Relaxed structures: P21/c ZrO2(11-1) on Pmn21 Ag3PS4(100)

2 cells of ZrO2(11-1) on 2 of Ag3PS4(100), with [101] along [001]; the film is strained by +4.5% and −4.3% in the plane and +0.5% along its normal. The learned potential PET-MAD placed the film on the substrate, for up to three pairs of terminations. DFT then relaxed up to 6 Å on each side of the interface, with the rest of the substrate held and the rest of the film rigid, and the same atoms of each slab alone.

The interface (36 Ag, 96 O, 12 P, 48 S and 48 Zr atoms), relaxed in r2SCAN+rVV10:
240
Lattice="6.4887 0 0 0 13.7094 0 0 0 56" pbc="T T F"
S 2.306 4.721 7.301
S 2.306 11.575 7.301
Ag 2.639 2.482 7.915
Ag 2.639 9.336 7.915
S 5.258 5.432 8.633
S 5.258 12.287 8.633
P 3.236 5.496 8.924
P 3.236 12.351 8.924
S 2.385 0.536 9.182
S 2.385 7.39 9.182
Ag 6.286 0.552 9.602
Ag 6.286 7.407 9.602
S 2.688 4.559 10.706
S 2.688 11.413 10.706
Ag 3.548 2.122 10.765
Ag 3.548 8.976 10.765
Ag 0.139 4.883 10.874
Ag 0.139 11.738 10.874
S 5.987 2.406 11.189
S 5.987 9.261 11.189
P 0.167 1.339 12.842
S 2.207 1.321 12.842
Ag 3.223 5.852 12.842
S 5.789 6.331 12.842
P 0.167 8.193 12.842
S 2.207 8.176 12.842
Ag 3.223 12.707 12.842
S 5.789 13.186 12.842
S 6.021 2.363 14.518
Ag 0.337 4.81 14.529
S 6.021 9.218 14.518
Ag 0.337 11.664 14.529
Ag 3.581 2.045 14.934
S 2.776 4.492 14.946
Ag 3.581 8.9 14.934
S 2.776 11.346 14.946
S 2.545 0.523 16.621
Ag 6.468 1.003 16.621
P 3.411 5.516 16.621
S 5.451 5.534 16.621
S 2.545 7.378 16.621
Ag 6.468 7.857 16.621
P 3.411 12.371 16.621
S 5.451 12.388 16.621
Ag 3.581 2.045 18.308
S 2.776 4.492 18.296
Ag 3.581 8.9 18.308
S 2.776 11.346 18.296
S 6.021 2.363 18.725
Ag 0.337 4.81 18.713
S 6.021 9.218 18.725
Ag 0.337 11.664 18.713
P 0.167 1.339 20.4
S 2.207 1.321 20.4
Ag 3.223 5.852 20.4
S 5.789 6.331 20.4
P 0.167 8.193 20.4
S 2.207 8.176 20.4
Ag 3.223 12.707 20.4
S 5.789 13.186 20.4
S 6.021 2.363 22.075
Ag 0.337 4.81 22.086
S 6.021 9.218 22.075
Ag 0.337 11.664 22.086
Ag 3.581 2.045 22.491
S 2.776 4.492 22.503
Ag 3.581 8.9 22.491
S 2.776 11.346 22.503
Ag 0.195 0.655 23.839
Ag 0.07 7.614 23.964
S 5.459 5.398 24.149
P 3.417 5.444 24.213
P 3.443 12.35 24.223
S 2.685 0.556 24.253
S 2.643 7.37 24.31
S 5.479 12.201 24.265
Ag 3.888 9.146 25.606
Ag 0.266 4.187 25.934
S 2.753 4.471 25.913
S 6.443 9.244 25.892
S 5.884 1.831 26.038
S 2.797 11.435 25.966
Ag 3.309 1.899 26.365
Ag 0.315 11.742 26.583
S 5.496 6.402 27.349
Ag 2.988 6.708 27.309
P 6.182 8.287 27.707
P 6.298 1.33 27.995
Ag 3.076 13.137 28.111
S 1.807 1.686 28.426
S 5.708 13.071 28.361
Ag 0.094 4.668 28.732
S 1.542 8.132 28.671
S 4.939 9.534 28.677
Ag 1.926 10.517 28.993
S 5.079 2.559 29.067
O 1.958 12.309 30.212
O 5.101 5.518 30.377
O 1.45 4.605 30.686
O 4.749 11.45 30.866
O 3.408 7.823 31.01
O 0.244 0.944 31.069
O 0.402 10.16 31.204
Zr 0.096 12.446 31.158
O 3.573 3.362 31.32
Zr 3.338 5.546 31.25
Zr 1.689 2.497 31.44
Zr 4.923 9.332 31.43
O 3.014 0.831 31.526
Zr 4.888 1.758 31.7
O 6.199 7.68 31.669
Zr 1.61 8.581 31.747
Zr 6.421 5.545 31.901
Zr 3.236 12.414 31.876
O 6.28 3.29 32.234
O 3.018 10.118 32.237
O 1.797 6.49 32.495
O 5.061 13.405 32.474
O 1.278 12.448 32.781
O 4.5 5.546 32.874
O 1.945 2.81 33.458
O 5.202 9.7 33.468
O 4.645 2.005 33.852
O 1.4 8.838 33.861
O 0.19 5.251 34.107
O 3.441 12.123 34.063
Zr 0.032 2.945 34.367
Zr 3.287 9.793 34.358
O 0.31 0.807 34.495
O 3.552 7.657 34.494
Zr 4.901 13.592 34.638
Zr 1.651 6.719 34.652
Zr 1.537 12.877 34.817
Zr 4.781 6.024 34.86
O 2.873 5.085 35.032
O 6.129 11.952 34.996
Zr 3.185 2.981 35.11
Zr 6.428 9.838 35.105
O 2.987 0.663 35.388
O 6.231 7.521 35.398
O 5.056 3.921 35.611
O 1.817 10.785 35.589
O 1.281 3.019 35.988
O 4.525 9.874 35.988
O 5.145 0.338 36.665
O 1.901 7.193 36.665
O 4.586 6.283 37.061
O 1.342 13.138 37.061
O 3.423 2.719 37.257
O 0.178 9.573 37.257
Zr 3.216 0.387 37.545
Zr 6.46 7.242 37.545
O 0.262 5.122 37.661
O 3.506 11.976 37.661
Zr 4.849 4.214 37.834
Zr 1.605 11.069 37.834
Zr 1.494 3.477 38
Zr 4.739 10.332 38
O 6.081 2.569 38.176
O 2.837 9.424 38.176
Zr 6.372 0.451 38.289
Zr 3.128 7.306 38.289
O 2.919 4.974 38.577
O 6.164 11.829 38.577
O 1.758 1.405 38.773
O 5.002 8.26 38.773
O 4.442 0.496 39.17
O 1.198 7.351 39.17
O 5.062 4.67 39.848
O 1.818 11.525 39.848
O 1.259 3.76 40.244
O 4.504 10.615 40.244
O 0.096 0.196 40.439
O 3.34 7.05 40.439
Zr 3.133 4.719 40.728
Zr 6.377 11.574 40.728
O 3.423 2.599 40.844
O 0.179 9.453 40.844
Zr 1.522 1.692 41.017
Zr 4.766 8.546 41.017
Zr 4.656 0.954 41.183
Zr 1.412 7.809 41.183
O 2.754 0.046 41.358
O 5.998 6.901 41.358
Zr 6.289 4.783 41.471
Zr 3.045 11.637 41.471
O 6.081 2.451 41.76
O 2.837 9.306 41.76
O 1.675 5.737 41.956
O 4.919 12.591 41.956
O 4.36 4.828 42.353
O 1.115 11.683 42.353
O 1.735 2.147 43.03
O 4.98 9.002 43.03
O 4.421 1.238 43.426
O 1.177 8.092 43.426
O 0.026 4.505 43.617
O 3.27 11.36 43.617
Zr 6.31 2.181 43.897
Zr 3.066 9.036 43.897
O 0.125 0.082 43.982
O 3.37 6.937 43.982
Zr 1.466 5.996 44.188
Zr 4.711 12.851 44.188
Zr 4.608 5.313 44.388
Zr 1.364 12.168 44.388
O 2.7 4.37 44.55
O 5.945 11.224 44.55
Zr 2.98 2.222 44.646
Zr 6.225 9.076 44.646
O 6.059 6.754 44.951
O 2.814 13.608 44.951
O 4.864 3.187 45.142
O 1.619 10.042 45.142
O 1.051 2.335 45.561
O 4.296 9.19 45.561
O 1.762 6.519 46.181
O 5.007 13.373 46.181
O 4.429 5.501 46.568
O 1.184 12.356 46.568
O 3.252 1.897 46.738
O 0.007 8.751 46.738
Zr 4.636 3.441 47.246
Zr 6.311 6.503 47.211
Zr 1.391 10.296 47.246
Zr 3.067 13.358 47.211
O 0.054 4.356 47.425
O 3.299 11.21 47.425
Zr 1.354 2.684 47.539
Zr 4.598 9.539 47.539
Zr 2.887 6.564 47.813
Zr 6.131 13.419 47.813
O 5.882 1.915 47.871
O 2.638 8.769 47.871
O 1.531 0.651 48.239
O 2.895 4.079 48.161
O 4.775 7.505 48.239
O 6.139 10.934 48.161
O 1.158 6.547 48.706
O 4.402 13.401 48.706

The strained slab of P21/c ZrO2(11-1) alone (96 O and 48 Zr atoms), relaxed in r2SCAN+rVV10:
144
Lattice="6.4887 0 0 0 13.7094 0 0 0 32" pbc="T T F"
O 5.091 5.497 6.81
O 1.846 12.352 6.81
O 1.468 4.529 7.27
O 4.712 11.383 7.27
O 0.106 1.083 7.362
O 3.35 7.936 7.362
O 3.605 3.268 7.647
O 0.36 10.123 7.647
Zr 3.35 5.483 7.698
Zr 0.105 12.336 7.698
Zr 1.651 2.495 7.965
Zr 4.894 9.35 7.965
O 2.953 0.823 8.081
O 6.197 7.677 8.081
Zr 4.851 1.738 8.262
Zr 6.415 5.527 8.295
Zr 1.607 8.593 8.262
Zr 3.171 12.381 8.295
O 6.242 3.276 8.769
O 2.998 10.13 8.769
O 1.813 6.524 8.947
O 5.058 13.378 8.946
O 4.487 5.51 9.327
O 1.242 12.364 9.327
O 1.953 2.84 9.948
O 5.197 9.694 9.948
O 4.633 1.989 10.363
O 1.388 8.844 10.363
O 0.185 5.264 10.576
O 3.43 12.119 10.575
Zr 0.022 2.961 10.866
Zr 3.266 9.816 10.866
O 0.308 0.806 10.954
O 3.552 7.661 10.954
Zr 1.644 6.713 11.121
Zr 4.888 13.567 11.121
Zr 4.779 6.031 11.323
Zr 1.535 12.886 11.323
O 2.873 5.091 11.517
O 6.117 11.946 11.517
Zr 3.18 2.985 11.61
Zr 6.425 9.84 11.61
O 2.979 0.669 11.884
O 6.224 7.524 11.884
O 5.053 3.926 12.095
O 1.808 10.781 12.095
O 1.277 3.022 12.476
O 4.522 9.877 12.476
O 5.142 0.341 13.154
O 1.897 7.196 13.154
O 4.583 6.286 13.55
O 1.339 13.141 13.55
O 3.419 2.722 13.745
O 0.175 9.576 13.745
Zr 3.212 0.39 14.034
Zr 6.457 7.245 14.034
O 0.258 5.125 14.15
O 3.502 11.979 14.15
Zr 4.846 4.217 14.322
Zr 1.601 11.072 14.322
Zr 1.491 3.48 14.489
Zr 4.735 10.335 14.489
O 6.078 2.572 14.664
O 2.833 9.427 14.664
Zr 6.369 0.454 14.777
Zr 3.124 7.309 14.777
O 2.916 4.977 15.065
O 6.16 11.832 15.065
O 1.754 1.408 15.262
O 4.998 8.263 15.262
O 4.439 0.499 15.659
O 1.195 7.354 15.659
O 5.059 4.673 16.336
O 1.815 11.528 16.336
O 1.256 3.763 16.732
O 4.5 10.618 16.732
O 0.092 0.199 16.928
O 3.337 7.053 16.928
Zr 3.13 4.722 17.216
Zr 6.374 11.577 17.216
O 3.42 2.602 17.332
O 0.175 9.456 17.332
Zr 1.519 1.694 17.505
Zr 4.763 8.549 17.505
Zr 4.653 0.957 17.671
Zr 1.408 7.812 17.671
O 2.751 0.049 17.847
O 5.995 6.904 17.847
Zr 6.286 4.786 17.96
Zr 3.042 11.64 17.96
O 6.078 2.454 18.248
O 2.833 9.309 18.248
O 1.671 5.74 18.444
O 4.916 12.595 18.444
O 4.356 4.831 18.842
O 1.112 11.686 18.842
O 1.732 2.151 19.519
O 4.976 9.005 19.519
O 4.418 1.241 19.915
O 1.173 8.095 19.915
O 0.022 4.508 20.105
O 3.267 11.363 20.105
Zr 6.307 2.184 20.386
Zr 3.062 9.039 20.386
O 0.122 0.085 20.471
O 3.366 6.94 20.471
Zr 1.463 5.999 20.676
Zr 4.707 12.854 20.676
Zr 4.605 5.316 20.877
Zr 1.361 12.171 20.877
O 2.697 4.373 21.038
O 5.941 11.227 21.038
Zr 2.977 2.225 21.135
Zr 6.221 9.079 21.135
O 6.056 6.757 21.439
O 2.811 13.611 21.439
O 4.861 3.19 21.631
O 1.616 10.045 21.631
O 1.048 2.338 22.049
O 4.292 9.193 22.049
O 1.759 6.522 22.67
O 5.003 13.376 22.67
O 4.426 5.504 23.056
O 1.181 12.359 23.056
O 3.248 1.9 23.226
O 0.004 8.754 23.226
Zr 4.632 3.444 23.734
Zr 6.308 6.506 23.699
Zr 1.388 10.299 23.734
Zr 3.063 13.361 23.699
O 0.051 4.359 23.913
O 3.295 11.213 23.913
Zr 1.351 2.687 24.028
Zr 4.595 9.541 24.028
Zr 2.884 6.567 24.302
Zr 6.128 13.422 24.302
O 5.879 1.918 24.36
O 2.635 8.772 24.36
O 2.892 4.082 24.649
O 6.136 10.937 24.649
O 1.528 0.654 24.727
O 4.772 7.508 24.727
O 1.155 6.55 25.195
O 4.399 13.405 25.195
